Relaxed point defects in CdInPSe (R3m)

Each is one defect in a periodic cell, named by the atoms that it adds and removes. Nearby atoms may have rearranged, and its site needn't be the most stable one. Unless it was free, the lattice is the bulk crystal's, which may come from another functional.

One Se vacancy (Cd12In12P12Se11, charge +2), relaxed in r2SCAN:
47
Lattice="-8.4591 2.4419 -7.0149 -2.1148 -8.5468 -7.0149 -10.5739 1.221 7.0149" pbc="T T T"
P -10.565 -6.099 -11.408
In -10.608 -3.64 -10.721
Se -4.199 -7.287 -8.084
Se -10.573 -3.657 -8.075
Se -6.331 -3.654 -8.089
Se -14.848 -3.613 -8.115
Se -8.41 0.011 -8.086
Cd -8.441 -4.874 -7.07
Cd -12.722 -4.848 -7.079
Cd -4.255 -4.864 -6.986
Cd -14.762 -1.199 -6.992
Cd -10.564 -1.222 -7.046
Cd -6.339 -1.249 -6.985
Cd -16.54 -5.109 -6.846
Cd -8.846 2.221 -6.82
P -12.726 -4.862 -4.509
P -8.442 -4.876 -4.509
P -4.248 -4.88 -4.467
P -14.79 -1.213 -4.473
P -10.566 -1.19 -4.505
P -6.349 -1.24 -4.467
P -12.656 2.431 -4.504
P -16.922 -4.884 -4.41
P -19.035 -1.224 -4.412
In -10.582 -6.112 -4.201
In -6.345 -6.138 -3.762
In -12.655 -2.412 -3.763
In -8.487 -2.43 -3.763
In -14.761 1.236 -3.762
In -14.793 -6.144 -3.71
In -16.886 -2.423 -3.717
In -4.241 -2.449 -3.703
In -6.342 1.181 -3.709
In -10.575 1.219 -3.649
Se -12.714 -2.475 -1.104
Se -8.44 -2.517 -1.101
Se -4.21 -2.431 -1.065
Se -14.845 1.222 -1.103
Se -6.341 1.218 -1.062
Se -10.588 1.21 -1.015
Cd -8.443 -0.057 -0.069
Cd -12.734 -0.023 -0.034
Cd -4.229 0.009 -0.032
Cd -10.588 -3.23 0.164
P -12.711 -0.012 2.512
P -8.458 -0.045 2.502
In -10.603 -1.193 3.302

One Se vacancy (Cd12In12P12Se11, charge -2), loosely relaxed in r2SCAN:
47
Lattice="-8.4591 2.4419 -7.0149 -2.1148 -8.5468 -7.0149 -10.5739 1.221 7.0149" pbc="T T T"
P -10.58 -6.076 -11.524
In -10.532 -3.661 -10.681
Se -4.27 -7.296 -8.154
Se -6.409 -3.665 -8.113
Se -14.772 -3.77 -8.013
Se -10.571 -3.564 -8.01
Se -8.405 0.373 -7.999
Cd -17.401 -4.627 -7.577
Cd -8.51 -4.948 -6.999
Cd -10.468 -1.054 -7.016
Cd -12.589 -4.907 -6.824
P -16.973 -4.842 -4.799
P -8.43 -4.932 -4.457
P -4.194 -4.889 -4.495
P -14.775 -1.296 -4.506
P -19.05 -1.162 -4.463
P -10.556 -1.229 -4.466
P -6.361 -1.226 -4.497
P -12.683 2.429 -4.472
P -12.481 -5.039 -4.267
In -14.827 -6.027 -3.832
In -16.958 -2.466 -3.795
In -6.326 1.259 -3.797
In -6.292 -6.099 -3.676
In -12.663 -2.538 -3.709
In -8.448 -2.496 -3.68
In -4.221 -2.43 -3.75
In -14.806 1.145 -3.731
In -10.547 1.222 -3.719
In -10.222 -6.365 -3.134
Se -4.249 -2.451 -1.07
Se -12.688 -2.406 -1.054
Se -14.826 1.242 -1.072
Se -6.376 1.161 -1.108
Se -8.662 -2.68 -1.016
Se -10.552 1.253 -1.042
Cd -12.335 -6.643 -0.058
Cd -8.516 -0.168 -0.055
Cd -16.996 0.04 -0.061
Cd -10.922 -4.237 -0.016
Cd -6.399 -3.725 -0.05
Cd -14.832 -3.639 -0.048
Cd -12.702 0.025 -0.009
Cd -4.218 0.017 -0.008
P -12.677 0.021 2.536
P -8.423 -0.035 2.487
In -10.532 -1.184 3.359

One Se vacancy (Cd12In12P12Se11, charge -1, atomic moments summing to 0.5 μB), relaxed in r2SCAN:
47
Lattice="-8.4591 2.4419 -7.0149 -2.1148 -8.5468 -7.0149 -10.5739 1.221 7.0149" pbc="T T T"
P -10.544 -6.069 -11.564
In -10.557 -3.666 -10.688
Se -4.152 -7.322 -8.136
Se -6.411 -3.687 -8.077
Se -14.882 -3.749 -8.011
Se -10.595 -3.593 -8.022
Se -8.405 0.285 -8.045
Cd -17.466 -4.587 -7.431
Cd -8.536 -4.952 -6.978
Cd -14.829 -1.266 -7.034
Cd -10.483 -1.092 -7.018
Cd -12.661 -4.907 -6.901
P -16.968 -4.851 -4.721
P -4.215 -4.89 -4.482
P -14.782 -1.271 -4.474
P -19.045 -1.215 -4.472
P -10.552 -1.222 -4.469
P -6.363 -1.229 -4.493
P -12.682 2.439 -4.482
P -8.459 -4.927 -4.425
P -12.545 -4.982 -4.337
In -14.825 -6.051 -3.817
In -10.538 1.24 -3.767
In -6.324 1.243 -3.768
In -6.316 -6.102 -3.67
In -16.938 -2.474 -3.747
In -12.663 -2.496 -3.697
In -8.451 -2.479 -3.673
In -4.227 -2.433 -3.746
In -14.801 1.175 -3.716
In -10.403 -6.262 -3.282
Se -4.236 -2.449 -1.068
Se -10.543 1.245 -1.082
Se -6.342 1.165 -1.088
Se -14.84 1.307 -1.059
Se -8.615 -2.632 -1.002
Se -12.649 -2.464 -1.034
Cd -12.25 -6.819 -0.108
Cd -16.97 0.023 -0.053
Cd -10.765 -4.184 -0.023
Cd -14.828 -3.659 -0.032
Cd -8.493 -0.113 -0.04
Cd -12.7 0.028 -0.041
Cd -4.162 0.017 -0.016
P -12.684 0.011 2.51
P -8.435 -0.021 2.513
In -10.552 -1.206 3.308

One P vacancy (Cd12In12P11Se12, charge -3), relaxed in r2SCAN:
47
Lattice="-8.4591 2.4419 -7.0149 -2.1148 -8.5468 -7.0149 -10.5739 1.221 7.0149" pbc="T T T"
Cd -10.258 -5.916 -13.558
In -10.804 -4.159 -11.193
Se -10.588 -3.652 -8.245
Se -14.777 -3.667 -8.112
Se -6.384 -3.682 -8.14
Se -4.088 -7.393 -8.002
Se -8.447 0.162 -8.001
Cd -8.56 -4.941 -7.119
Cd -16.872 -4.878 -6.978
Cd -4.299 -4.913 -7.041
Cd -12.611 -4.831 -7.003
Cd -10.52 -1.266 -7.016
Cd -6.405 -1.26 -7.043
P -8.497 -4.904 -4.56
P -4.271 -4.865 -4.504
P -12.724 -4.836 -4.451
P -6.349 -1.263 -4.505
P -14.813 -1.226 -4.481
P -10.544 -1.067 -4.457
P -12.538 2.393 -4.455
P -17.043 -4.952 -4.444
P -19.153 -1.291 -4.444
In -6.896 1.271 -4.173
In -10.603 -6.121 -3.766
In -6.368 -6.128 -3.809
In -16.98 -2.478 -3.803
In -8.49 -2.448 -3.81
In -14.87 -6.073 -3.654
In -4.269 -2.463 -3.7
In -12.625 -2.369 -3.731
In -14.705 1.239 -3.729
In -10.032 1.532 -3.532
Se -6.341 1.203 -1.229
Se -10.466 -6.043 -1.127
Se -12.703 -2.437 -1.053
Se -8.448 -2.418 -1.097
Se -14.804 1.207 -1.051
Se -4.213 -2.431 -1.032
Se -10.603 1.203 -0.854
Cd -6.349 -3.665 -0.02
Cd -10.546 -3.625 0.037
Cd -8.373 0.039 0.015
Cd -4.243 0.07 0.002
Cd -12.738 -0.03 0.101
P -8.432 -0.054 2.567
P -12.696 -0.003 2.633
In -10.579 -1.292 3.361

One P vacancy (Cd12In12P11Se12, charge +1), relaxed in r2SCAN:
47
Lattice="-8.4591 2.4419 -7.0149 -2.1148 -8.5468 -7.0149 -10.5739 1.221 7.0149" pbc="T T T"
In -10.592 -3.19 -10.609
Se -14.833 -3.675 -8.076
Se -10.604 -3.74 -8.094
Se -4.19 -7.39 -8.043
Se -6.35 -3.662 -8.037
Se -8.499 0.074 -8.039
Cd -16.999 -4.866 -7.079
Cd -10.578 -1.267 -7.057
Cd -12.762 -4.989 -7.027
Cd -8.454 -4.877 -6.967
Cd -8.691 2.321 -6.462
P -12.672 -4.859 -4.485
P -4.304 -4.873 -4.548
P -16.856 -4.849 -4.507
P -6.367 -1.296 -4.544
P -18.975 -1.194 -4.503
P -14.807 -1.223 -4.506
P -10.568 -1.179 -4.531
P -12.662 2.427 -4.532
P -8.503 -4.907 -4.425
In -10.314 1.38 -4.109
In -4.204 -2.434 -3.766
In -6.387 -6.15 -3.711
In -14.737 -6.121 -3.694
In -8.521 -2.453 -3.707
In -16.893 -2.429 -3.655
In -12.674 -2.398 -3.736
In -14.77 1.213 -3.737
In -10.624 -6.132 -3.621
In -5.915 0.956 -3.585
Se -10.501 1.267 -1.315
Se -8.484 -2.462 -1.059
Se -12.668 -2.42 -1.083
Se -4.226 -2.44 -1.117
Se -14.776 1.228 -1.083
Se -6.43 1.238 -1.078
Se -10.807 -6.237 -0.904
Cd -14.768 -3.698 -0.09
Cd -10.598 -3.74 -0.058
Cd -16.936 0.057 -0.086
Cd -12.585 0.061 -0.115
Cd -6.342 -3.665 -0.04
Cd -8.593 -0.011 -0.015
Cd -4.274 0.021 -0.045
P -12.659 0.014 2.461
P -8.437 0.005 2.528
In -10.557 -1.166 3.326

One P vacancy (Cd12In12P11Se12, charge -1), relaxed in r2SCAN:
47
Lattice="-8.4591 2.4419 -7.0149 -2.1148 -8.5468 -7.0149 -10.5739 1.221 7.0149" pbc="T T T"
In -10.918 -4.022 -10.686
Se -6.328 -3.793 -8.11
Se -14.758 -3.641 -8.121
Se -8.406 -0.032 -8.096
Se -10.605 -3.587 -8.029
Se -3.972 -7.504 -7.88
Cd -8.534 -4.962 -7.076
Cd -6.332 -1.36 -7.071
Cd -16.821 -4.881 -7.015
Cd -10.561 -1.122 -6.971
Cd -12.669 -4.847 -6.924
Cd -8.102 2.164 -6.508
P -16.84 -4.958 -4.468
P -8.571 -4.853 -4.514
P -4.279 -4.843 -4.497
P -6.328 -1.309 -4.536
P -14.826 -1.211 -4.494
P -12.674 -4.777 -4.385
P -19.202 -1.465 -4.438
P -10.523 -0.883 -4.43
In -6.497 1.239 -4.23
In -6.425 -6.006 -3.785
In -16.951 -2.514 -3.757
In -8.519 -2.378 -3.775
In -10.628 -6.16 -3.696
In -4.211 -2.429 -3.724
In -12.617 -2.273 -3.697
In -14.796 1.239 -3.745
In -10.396 1.775 -3.745
In -14.728 -6.107 -3.564
Se -6.43 1.258 -1.366
Se -8.504 -2.455 -1.077
Se -4.237 -2.386 -1.065
Se -14.801 1.211 -1.084
Se -10.543 1.31 -1.073
Se -10.564 -6.181 -1.014
Se -12.67 -2.403 -1.038
Cd -8.413 0.026 -0.063
Cd -4.289 0.132 -0.143
Cd -14.768 -3.758 -0.022
Cd -10.595 -3.724 0.029
Cd -6.357 -3.644 -0.034
Cd -12.66 0.054 -0.001
P -4.289 0.104 2.436
P -8.501 -0.069 2.5
P -12.649 0.023 2.554
In -10.63 -1.395 3.265

One P vacancy (Cd12In12P11Se12, charge -2, atomic moments summing to 0.6 μB), loosely relaxed in r2SCAN:
47
Lattice="-8.4591 2.4419 -7.0149 -2.1148 -8.5468 -7.0149 -10.5739 1.221 7.0149" pbc="T T T"
Cd -10.257 -6.113 -13.428
In -10.828 -4.105 -11.006
Se -10.601 -3.643 -8.2
Se -14.773 -3.652 -8.116
Se -6.361 -3.725 -8.12
Se -8.431 0.119 -8.01
Se -4.023 -7.445 -7.922
Cd -8.559 -4.934 -7.1
Cd -6.383 -1.296 -7.055
Cd -16.847 -4.876 -6.99
Cd -4.251 -4.935 -7.034
Cd -12.635 -4.836 -6.979
Cd -10.535 -1.223 -7.025
P -8.53 -4.886 -4.534
P -4.272 -4.855 -4.499
P -6.33 -1.302 -4.519
P -14.814 -1.218 -4.486
P -10.546 -1.042 -4.469
P -12.683 2.471 -4.534
P -16.905 -4.943 -4.447
P -12.695 -4.823 -4.428
P -19.147 -1.331 -4.44
In -6.616 1.241 -4.187
In -6.386 -6.069 -3.797
In -16.958 -2.48 -3.776
In -8.494 -2.424 -3.788
In -10.612 -6.133 -3.704
In -4.234 -2.456 -3.711
In -12.633 -2.347 -3.711
In -14.77 1.236 -3.731
In -10.31 1.572 -3.701
In -14.784 -6.103 -3.599
Se -6.401 1.242 -1.307
Se -8.466 -2.427 -1.088
Se -4.219 -2.41 -1.05
Se -14.806 1.214 -1.064
Se -10.542 -6.114 -1.031
Se -12.685 -2.422 -1.045
Se -10.58 1.256 -0.993
Cd -4.274 0.102 -0.089
Cd -10.556 -3.658 0.037
Cd -6.348 -3.653 -0.027
Cd -12.699 0.015 0.047
Cd -8.409 0.042 -0.024
P -8.469 -0.041 2.535
P -12.667 0.005 2.594
In -10.589 -1.315 3.341

One Cd vacancy (Cd11In12P12Se12, charge -2), relaxed in r2SCAN:
47
Lattice="-8.4591 2.4419 -7.0149 -2.1148 -8.5468 -7.0149 -10.5739 1.221 7.0149" pbc="T T T"
P -10.57 -6.105 -11.708
In -10.562 -3.76 -10.769
Se -14.809 -3.68 -8.073
Se -6.327 -3.655 -8.059
Se -10.572 -3.634 -8.08
Se -4.013 -7.461 -8.032
Se -8.468 0.253 -8.032
Cd -4.231 -5.028 -7.076
Cd -6.472 -1.152 -7.077
Cd -10.468 -1.143 -7.074
Cd -12.676 -4.886 -6.993
Cd -8.471 -4.891 -7.028
Cd -17.021 -4.834 -7.048
P -16.914 -4.892 -4.48
P -12.688 -4.899 -4.456
P -8.461 -4.889 -4.473
P -4.212 -4.894 -4.506
P -19.038 -1.219 -4.481
P -14.802 -1.224 -4.477
P -10.57 -1.205 -4.501
P -6.346 -1.203 -4.508
P -12.673 2.435 -4.501
In -10.484 1.271 -3.759
In -6.42 1.278 -3.756
In -6.325 -6.107 -3.735
In -16.931 -2.452 -3.715
In -12.67 -2.446 -3.72
In -8.451 -2.429 -3.737
In -4.233 -2.444 -3.749
In -14.796 1.233 -3.721
In -14.822 -6.105 -3.61
In -10.562 -6.102 -3.6
Se -12.685 -2.445 -1.058
Se -8.477 -2.442 -1.06
Se -4.231 -2.442 -1.075
Se -14.805 1.223 -1.058
Se -10.567 1.224 -1.068
Se -6.32 1.206 -1.066
Se -10.742 -6.204 -1.006
Cd -4.11 0.055 -0.059
Cd -10.583 -3.781 -0.033
Cd -6.347 -3.664 -0.013
Cd -12.697 -0.004 0.007
Cd -8.455 0.007 0.02
P -12.677 0.002 2.545
P -8.469 0.004 2.559
In -10.58 -1.243 3.405

One In vacancy (Cd12In11P12Se12, charge -3), relaxed in r2SCAN:
47
Lattice="-8.4591 2.4419 -7.0149 -2.1148 -8.5468 -7.0149 -10.5739 1.221 7.0149" pbc="T T T"
P -10.597 -6.125 -11.495
In -10.552 -3.674 -10.72
Se -4.213 -7.355 -8.095
Se -14.782 -3.694 -8.093
Se -10.571 -3.698 -8.062
Se -6.342 -3.666 -8.089
Se -8.473 0.019 -8.097
Cd -17.031 -4.804 -7.042
Cd -10.565 -1.239 -7.017
Cd -12.719 -4.903 -6.87
Cd -8.44 -4.878 -6.869
P -16.899 -4.893 -4.479
P -4.209 -4.899 -4.487
P -10.574 -1.268 -4.471
P -19.029 -1.208 -4.483
P -14.776 -1.206 -4.475
P -6.345 -1.204 -4.488
P -12.727 2.461 -4.47
P -12.45 -5.069 -4.379
P -8.636 -4.992 -4.38
In -14.69 -6.043 -3.802
In -6.431 -6.021 -3.779
In -12.702 -2.616 -3.809
In -8.429 -2.567 -3.782
In -16.899 -2.434 -3.755
In -4.216 -2.438 -3.754
In -14.959 1.295 -3.804
In -10.625 1.188 -3.738
In -6.337 1.236 -3.704
Se -10.563 -6.105 -1.236
Se -12.659 -2.454 -1.091
Se -4.241 -2.452 -1.074
Se -8.473 -2.419 -1.08
Se -14.796 1.249 -1.089
Se -10.561 1.222 -1.078
Se -6.37 1.232 -1.047
Cd -12.552 -7.254 -0.026
Cd -10.564 -3.808 -0.032
Cd -14.777 -3.681 -0.031
Cd -6.399 -3.698 -0.009
Cd -16.916 0.026 -0.031
Cd -12.698 -0.008 -0.028
Cd -4.238 0.013 -0.001
Cd -8.488 -0.031 0.143
P -12.676 0.003 2.528
P -8.499 0.292 2.633
In -10.46 -1.163 3.211

One In vacancy (Cd12In11P12Se12, charge -2, atomic moments summing to 0.5 μB), relaxed in r2SCAN:
47
Lattice="-8.4591 2.4419 -7.0149 -2.1148 -8.5468 -7.0149 -10.5739 1.221 7.0149" pbc="T T T"
P -10.586 -6.118 -11.524
In -10.565 -3.674 -10.738
Se -4.197 -7.351 -8.097
Se -14.795 -3.704 -8.053
Se -10.624 -3.672 -8.079
Se -6.367 -3.681 -8.074
Se -8.461 0.035 -8.097
Cd -8.517 -4.922 -7.051
Cd -17.054 -4.825 -7.024
Cd -14.849 -1.251 -7.009
Cd -10.549 -1.218 -7.025
Cd -12.721 -4.92 -6.857
P -16.889 -4.916 -4.47
P -4.239 -4.896 -4.49
P -8.368 -4.837 -4.518
P -19.042 -1.185 -4.468
P -14.805 -1.226 -4.462
P -10.629 -1.248 -4.48
P -6.355 -1.234 -4.489
P -12.737 2.401 -4.479
P -12.428 -5.058 -4.375
In -14.671 -6.052 -3.793
In -12.738 -2.62 -3.788
In -16.932 -2.455 -3.752
In -14.978 1.261 -3.784
In -6.346 -6.157 -3.685
In -8.503 -2.425 -3.684
In -4.216 -2.441 -3.733
In -10.601 1.201 -3.733
In -6.343 1.223 -3.723
Se -10.522 -6.078 -1.267
Se -12.67 -2.455 -1.081
Se -4.241 -2.453 -1.063
Se -14.803 1.238 -1.079
Se -10.561 1.225 -1.08
Se -6.373 1.174 -1.064
Se -8.487 -2.421 -1.037
Cd -12.524 -7.234 -0.062
Cd -10.589 -3.815 -0.007
Cd -14.785 -3.682 -0.037
Cd -16.924 0.018 -0.036
Cd -12.696 -0.008 -0.031
Cd -4.211 0.014 -0.01
Cd -8.504 -0.016 0.157
P -12.678 0.003 2.526
P -8.475 0.306 2.64
In -10.46 -1.138 3.224

One interstitial Se atom (Cd12In12P12Se13, charge -2), relaxed in r2SCAN:
49
Lattice="-8.4591 2.4419 -7.0149 -2.1148 -8.5468 -7.0149 -10.5739 1.221 7.0149" pbc="T T T"
P -10.588 -6.11 -11.386
In -10.376 -3.68 -10.65
Se -4.249 -7.286 -8.078
Se -14.768 -3.658 -8.105
Se -8.433 -0.04 -8.08
Se -10.486 -3.701 -7.977
Cd -16.912 -4.929 -7.14
Cd -12.682 -4.861 -7.003
Cd -4.343 -4.799 -7.022
Cd -6.327 -1.369 -7.028
Cd -10.559 -1.23 -6.998
Cd -8.633 2.34 -6.885
Cd -8.767 -5.069 -6.509
Se -6.616 -3.834 -5.636
P -14.596 -1.097 -4.705
P -16.902 -4.805 -4.615
P -18.95 -1.244 -4.615
P -12.786 -4.886 -4.457
P -10.482 -1.234 -4.464
P -12.658 2.531 -4.464
P -3.971 -4.936 -4.392
P -6.264 -0.984 -4.399
In -16.696 -2.316 -4.062
P -8.842 -5.103 -3.953
In -6.344 -5.942 -3.811
In -8.323 -2.527 -3.809
In -12.627 -2.426 -3.763
In -4.212 -2.436 -3.811
In -14.764 1.272 -3.764
In -14.904 -6.077 -3.735
In -10.587 1.216 -3.692
In -6.269 1.391 -3.647
In -10.913 -6.295 -3.469
Se -16.793 -2.374 -1.581
Se -12.714 -2.412 -1.116
Se -8.439 -2.413 -1.088
Se -4.115 -2.376 -1.134
Se -14.791 1.181 -1.117
Se -10.56 1.232 -1.035
Se -6.335 1.309 -0.97
Se -10.741 -6.204 -0.842
Cd -6.252 -3.609 -0.204
Cd -10.61 -3.641 -0.125
Cd -12.678 0.006 -0.008
Cd -8.439 -0.004 0.01
Cd -4.232 0.018 0.016
P -12.652 0.024 2.523
P -8.512 -0.076 2.556
In -10.599 -1.317 3.276

One interstitial Se atom (Cd12In12P12Se13, charge -1, atomic moments summing to 0.7 μB), loosely relaxed in r2SCAN:
49
Lattice="-8.4591 2.4419 -7.0149 -2.1148 -8.5468 -7.0149 -10.5739 1.221 7.0149" pbc="T T T"
P -10.607 -6.124 -11.402
In -10.562 -3.691 -10.654
Se -14.799 -3.604 -8.102
Se -4.241 -7.311 -8.044
Se -10.689 -3.66 -8.012
Se -8.453 -0.016 -8.047
Cd -16.878 -4.798 -6.99
Cd -10.55 -1.229 -6.957
Cd -6.335 -1.203 -6.997
Cd -12.809 -4.896 -6.949
Cd -8.547 2.392 -6.909
Cd -8.933 -5.158 -6.827
Se -6.751 -3.901 -6.432
P -14.711 -1.171 -4.698
P -16.948 -4.89 -4.453
P -19.05 -1.25 -4.452
P -12.747 -4.894 -4.413
P -4.153 -4.911 -4.425
P -10.566 -1.235 -4.433
P -6.331 -1.145 -4.422
P -12.697 2.455 -4.432
P -8.654 -4.998 -4.25
In -16.865 -2.416 -3.938
In -6.366 -6.052 -3.776
In -8.427 -2.49 -3.77
In -4.223 -2.439 -3.776
In -14.851 -6.113 -3.686
In -12.715 -2.428 -3.69
In -14.803 1.185 -3.686
In -10.604 1.204 -3.664
In -6.362 1.243 -3.642
In -10.73 -6.2 -3.521
Se -15.835 -1.809 -1.723
Se -8.411 -2.469 -1.083
Se -4.068 -2.348 -1.135
Se -12.533 -2.458 -1.034
Se -6.4 1.119 -0.999
Se -10.567 1.226 -1.011
Se -14.742 1.366 -1.032
Se -10.659 -6.157 -0.89
Cd -6.175 -3.563 -0.185
Cd -14.782 -3.658 0.013
Cd -10.487 -3.675 0.027
Cd -12.709 -0.01 -0.023
Cd -8.531 -0.096 0.064
Cd -4.227 0.023 0.06
P -12.678 0.006 2.523
P -8.495 -0.052 2.6
In -10.604 -1.263 3.325

One interstitial P atom (Cd12In12P13Se12, charge +1), relaxed in r2SCAN:
49
Lattice="-8.4591 2.4419 -7.0149 -2.1148 -8.5468 -7.0149 -10.5739 1.221 7.0149" pbc="T T T"
P -10.508 -6.183 -11.484
In -10.523 -3.757 -10.636
Se -6.239 -3.786 -8.18
Se -4.172 -7.385 -8.088
Se -14.829 -3.674 -8.115
Se -10.55 -3.735 -8.001
Se -8.383 -0.022 -8.031
Cd -8.36 -4.939 -7.155
Cd -4.176 -4.969 -7.004
Cd -16.902 -4.943 -7.04
Cd -12.743 -4.842 -6.985
Cd -10.491 -1.28 -7.041
P -6.084 -1.473 -4.666
P -8.222 -4.807 -4.598
P -14.92 -1.218 -4.622
P -12.688 2.387 -4.555
P -16.903 -5.022 -4.509
P -4.124 -4.986 -4.482
P -12.665 -4.837 -4.458
P -10.818 -1.13 -4.498
P -19.046 -1.223 -4.314
In -16.944 -2.553 -3.812
In -3.918 -2.534 -3.772
In -6.321 1.014 -3.774
In -6.245 -6.224 -3.749
In -14.737 -6.13 -3.714
In -12.901 -2.415 -3.736
In -14.775 1.18 -3.745
In -10.578 1.31 -3.73
In -10.473 -5.892 -3.64
P -7.065 -3.147 -3.579
In -9.157 -2.05 -2.986
Se -4.153 -2.509 -1.113
Se -12.726 -2.422 -1.091
Se -6.31 1.124 -1.111
Se -14.736 1.182 -1.102
Se -10.557 1.288 -1.082
Se -10.527 -6.047 -1.006
Se -8.73 -2.29 -0.484
Cd -6.406 -3.616 -0.212
Cd -16.84 -0.136 -0.189
Cd -4.18 -0.074 -0.072
Cd -12.623 0 -0.018
Cd -18.984 3.643 0.007
Cd -10.85 -3.744 0.221
Cd -8.463 0.275 0.174
P -12.478 0 2.509
P -8.332 0.175 2.672
In -10.399 -1.179 3.343

One interstitial P atom (Cd12In12P13Se12, charge +3), loosely relaxed in r2SCAN:
49
Lattice="-8.4591 2.4419 -7.0149 -2.1148 -8.5468 -7.0149 -10.5739 1.221 7.0149" pbc="T T T"
P -10.55 -6.096 -11.511
In -10.551 -3.666 -10.629
Se -6.362 -3.678 -8.231
Se -4.17 -7.291 -8.055
Se -14.798 -3.756 -8.065
Se -8.396 0.027 -8.057
Se -10.568 -3.662 -8.025
Cd -8.383 -4.839 -7.063
Cd -4.324 -4.835 -7.065
Cd -6.346 -1.334 -7.068
Cd -10.537 -1.182 -7.13
Cd -16.92 -4.997 -7.03
Cd -12.667 -4.918 -6.992
P -14.919 -1.291 -4.627
P -10.796 -1.114 -4.602
P -12.703 2.192 -4.6
P -16.904 -4.993 -4.502
P -12.592 -4.828 -4.474
P -8.202 -4.738 -4.489
P -4.48 -4.738 -4.493
P -6.338 -1.52 -4.496
P -19.117 -1.16 -4.504
In -17.033 -2.512 -3.855
In -14.706 -6.018 -3.675
In -12.83 -2.415 -3.729
In -3.839 -2.222 -3.678
In -14.847 1.081 -3.728
In -10.518 1.248 -3.7
In -6.373 -6.552 -3.623
In -10.566 -6.103 -3.591
P -6.355 -3.671 -3.612
In -8.863 -2.254 -3.624
In -6.333 1.233 -3.615
Se -12.763 -2.424 -1.093
Se -8.541 -2.388 -1.05
Se -4.212 -2.43 -1.121
Se -14.824 1.151 -1.093
Se -10.547 1.239 -1.095
Se -10.498 -6.062 -1.004
Se -6.34 1.226 -1.01
Cd -6.387 -3.683 -0.166
Cd -12.67 0.012 -0.107
Cd -4.178 0.014 -0.112
Cd -12.64 -7.304 -0.025
Cd -10.679 -3.609 -0.017
Cd -8.48 0.039 0.021
P -12.441 0.139 2.428
P -8.358 0.052 2.539
In -10.446 -1.187 3.336

One interstitial P atom (Cd12In12P13Se12, charge -1), loosely relaxed in r2SCAN:
49
Lattice="-8.4591 2.4419 -7.0149 -2.1148 -8.5468 -7.0149 -10.5739 1.221 7.0149" pbc="T T T"
P -10.628 -6.047 -11.36
In -10.531 -3.561 -10.734
Se -4.381 -7.211 -8.064
Se -10.534 -3.728 -8.087
Se -14.466 -3.582 -8.119
Se -8.761 -0.279 -8.047
Cd -8.251 -4.715 -7.186
Cd -16.632 -4.732 -7.064
Cd -12.569 -4.988 -6.944
Cd -10.858 -1.385 -6.932
Cd -9.027 2.254 -6.776
P -8.285 -4.758 -4.669
P -16.835 -4.807 -4.523
P -4.173 -4.786 -4.493
P -18.994 -1.126 -4.494
P -14.751 -1.15 -4.508
P -6.3 -1.11 -4.545
P -12.664 2.51 -4.462
P -12.599 -4.867 -4.422
P -10.575 -1.19 -4.429
In -10.356 -5.961 -3.759
In -16.875 -2.362 -3.772
In -8.388 -2.372 -3.774
In -6.297 1.321 -3.807
In -14.747 -6.055 -3.698
In -6.272 -6.02 -3.74
In -12.682 -2.422 -3.689
In -4.208 -2.346 -3.734
In -14.777 1.288 -3.697
In -10.603 1.246 -3.622
P -9.847 -5.756 -1.306
Se -8.425 -2.39 -1.115
Se -4.264 -2.343 -1.077
Se -16.775 -2.184 -1.136
Se -14.621 1.297 -1.051
Se -6.336 1.35 -1.136
Se -12.647 -2.457 -1.047
Se -10.55 1.156 -0.995
Cd -16.926 0.348 -0.077
Cd -10.56 -3.751 -0.011
Cd -14.814 -3.554 -0.005
Cd -6.353 -3.62 -0.031
Cd -8.349 0.009 -0.016
Cd -4.341 0.069 0.023
Cd -12.662 -0.055 0.054
P -8.393 0.091 2.509
P -12.637 0.054 2.579
In -10.504 -1.117 3.381
Se -9.056 0.953 5.847

One interstitial P atom (Cd12In12P13Se12, charge -3), loosely relaxed in r2SCAN:
49
Lattice="-8.4591 2.4419 -7.0149 -2.1148 -8.5468 -7.0149 -10.5739 1.221 7.0149" pbc="T T T"
P -10.554 -6.096 -11.593
In -10.599 -3.69 -10.713
Se -14.88 -3.753 -8.034
Se -10.54 -3.603 -8.038
Se -6.335 -3.661 -7.947
Se -4.163 -6.859 -7.812
Se -8.029 -0.171 -7.816
Cd -10.431 -1.033 -7.111
Cd -12.669 -4.854 -7.039
Cd -8.464 -4.893 -6.975
Cd -17.017 -4.953 -6.941
Cd -15.045 -1.371 -6.872
Cd -4.14 -4.561 -6.689
Cd -6.037 -1.312 -6.688
P -12.776 -5.019 -4.523
P -10.575 -1.274 -4.527
P -12.733 2.465 -4.529
P -16.903 -4.95 -4.404
P -8.468 -4.891 -4.431
P -14.898 -1.277 -4.364
P -19.082 -1.176 -4.399
P -4.223 -4.738 -4.192
P -6.214 -1.292 -4.19
In -10.57 1.222 -3.903
In -12.724 -2.559 -3.845
In -14.923 1.248 -3.846
In -10.607 -6.123 -3.739
In -6.323 -6.103 -3.684
In -8.446 -2.429 -3.679
In -6.377 1.208 -3.7
In -16.998 -2.491 -3.59
In -3.918 -2.265 -3.432
P -2.005 -1.15 -2.152
Se -10.347 1.349 -1.285
Se -12.66 -2.494 -1.228
Se -14.851 1.273 -1.228
Se -10.598 -6.113 -1.076
Se -8.568 -2.471 -1.015
Se -6.274 1.212 -1.024
Cd -12.549 0.095 -0.76
Se -4.464 -2.583 -0.63
Cd -0.129 -0.07 -0.153
Cd -3.989 0.024 -0.101
Cd -8.424 -0.005 -0.023
Cd -10.685 -3.703 0.078
P -12.857 -0.1 1.642
P -8.621 -0.007 2.494
In -10.962 -1.038 3.18
In -12.725 2.014 3.174
